Relaxed structures: P63/mmc Zr(0001) on R-3m PtCoO2(0001)

3 cells of Zr(0001) on 4 of PtCoO2(0001), with [01-10] along [1-210]; the film is strained by +0.4% and +0.4% in the plane and −0.2% along its normal. The learned potential PET-MAD placed the film on the substrate, for up to three pairs of terminations. DFT then relaxed up to 6 Å on each side of the interface, with the rest of the substrate held and the rest of the film rigid, and the same atoms of each slab alone.

The strained slab of P63/mmc Zr(0001) alone (Zr15), relaxed in r2SCAN+rVV10:
15
Lattice="5.6307 0 0 -2.8154 4.8763 0 0 0 23.04" pbc="T T F"
Zr 0.685 0.582 6.505
Zr 3.501 2.207 6.505
Zr 0.685 3.833 6.505
Zr 4.44 0.581 8.906
Zr 1.624 2.206 8.906
Zr -1.191 3.832 8.906
Zr 0.686 0.579 11.516
Zr 3.501 2.204 11.516
Zr 0.686 3.829 11.516
Zr 4.438 0.576 14.116
Zr 1.623 2.201 14.116
Zr -1.193 3.827 14.116
Zr 0.68 0.578 16.538
Zr 3.496 2.203 16.538
Zr 0.681 3.828 16.538

The interface (Co8O16Pt8Zr15), relaxed in r2SCAN+rVV10:
47
Lattice="5.6307 0 0 -2.8154 4.8763 0 0 0 35.84" pbc="T T F"
Pt 0.004 0.025 6.97
Pt 2.819 0.025 6.97
Pt -1.404 2.463 6.97
Pt 1.412 2.463 6.97
O 0.002 0.003 9.076
O 2.817 0.003 9.076
O -1.406 2.441 9.076
O 1.41 2.441 9.076
Co 1.409 0.815 10.012
Co 4.224 0.815 10.012
Co 0.001 3.253 10.012
Co 2.817 3.253 10.012
O 0.002 1.627 10.973
O 2.817 1.627 10.973
O -1.406 4.066 10.973
O 1.409 4.066 10.973
Pt 0.002 1.631 12.962
Pt 2.816 1.626 12.962
Pt -1.405 4.066 12.971
Pt 1.413 4.065 12.962
O 0.003 1.63 14.962
O 2.815 1.627 14.962
O -1.405 4.065 14.983
O 1.412 4.064 14.963
Co 2.822 0.009 15.928
Co 5.627 0.003 15.928
Co -1.403 2.433 15.929
Co 1.41 2.44 15.897
O 4.226 0.814 16.946
O 1.393 0.808 17.04
O 2.833 3.243 17.039
O 0.006 3.271 17.038
Zr 1.413 2.444 18.684
Zr -1.399 4.068 18.657
Zr 4.231 0.818 18.974
Zr 2.233 0.822 21.278
Zr -0.397 2.562 21.277
Zr 2.423 3.969 21.279
Zr 4.231 0.819 23.849
Zr 1.416 2.444 23.849
Zr -1.4 4.07 23.849
Zr 2.353 0.816 26.45
Zr -0.463 2.442 26.45
Zr 2.353 4.067 26.45
Zr 4.226 0.818 28.872
Zr 1.41 2.443 28.872
Zr -1.405 4.069 28.872
